Relaxed structures from a DFT study of the gas-phase protolysis Pt(acac)2 + CH3OH → Pt(CH3O)(acac) + Hacac; Hacac: acetylacetone (enol), acac: acetylacetonate

They can include metastable forms and fragments. Learned potentials proposed many of the starting structures.

A free molecule (6 C, 10 H, 3 O and 1 Pt atoms, singlet), relaxed in ωB97X-D3(BJ):
20
pbc="F F F"
Pt 0.02 -1.498 1.049
C -2.372 -0.718 -2.446
H -2.219 -1.687 -2.946
H -2.357 0.086 -3.193
H -3.361 -0.751 -1.962
C -1.313 -0.54 -1.388
O -1.289 -1.437 -0.495
C -0.443 0.57 -1.447
H -0.574 1.268 -2.273
C 0.575 0.848 -0.536
C 1.442 2.069 -0.711
H 1.361 2.7 0.186
H 1.157 2.651 -1.596
H 2.493 1.754 -0.799
O 0.897 0.159 0.502
C 1.19 -1.063 3.643
H 0.216 -0.789 4.091
H 1.813 -1.523 4.43
H 1.692 -0.132 3.316
O 1.072 -1.967 2.575

The reactants' complex (11 C, 18 H, 5 O and 1 Pt atoms, singlet), relaxed in ωB97X-D3(BJ):
35
pbc="F F F"
Pt -0.407 -0.619 0.04
C 2.281 0.03 3.267
H 3.192 -0.49 3.59
H 2.521 1.06 2.959
H 1.582 0.097 4.115
C 1.596 -0.672 2.123
O 0.62 -0.015 1.626
C 2.035 -1.936 1.701
H 2.878 -2.368 2.239
C 1.481 -2.709 0.664
C 2.049 -4.075 0.37
H 2.377 -4.109 -0.68
H 2.89 -4.328 1.027
H 1.253 -4.826 0.488
O 0.512 -2.379 -0.095
C -2.562 3.018 -0.391
H -3.157 3.023 0.537
H -3.167 3.431 -1.209
H -1.679 3.651 -0.214
C -2.105 1.611 -0.67
O -1.28 1.157 0.193
C -2.589 0.915 -1.788
H -3.3 1.442 -2.424
C -2.26 -0.402 -2.16
C -2.911 -1.016 -3.375
H -3.454 -1.923 -3.069
H -2.127 -1.326 -4.083
H -3.603 -0.325 -3.872
O -1.439 -1.176 -1.568
C 1.69 2.585 -0.159
H 2.272 1.652 -0.041
H 0.993 2.444 -1.006
H 2.386 3.399 -0.414
O 1.019 2.952 1.031
H 0.414 2.227 1.247
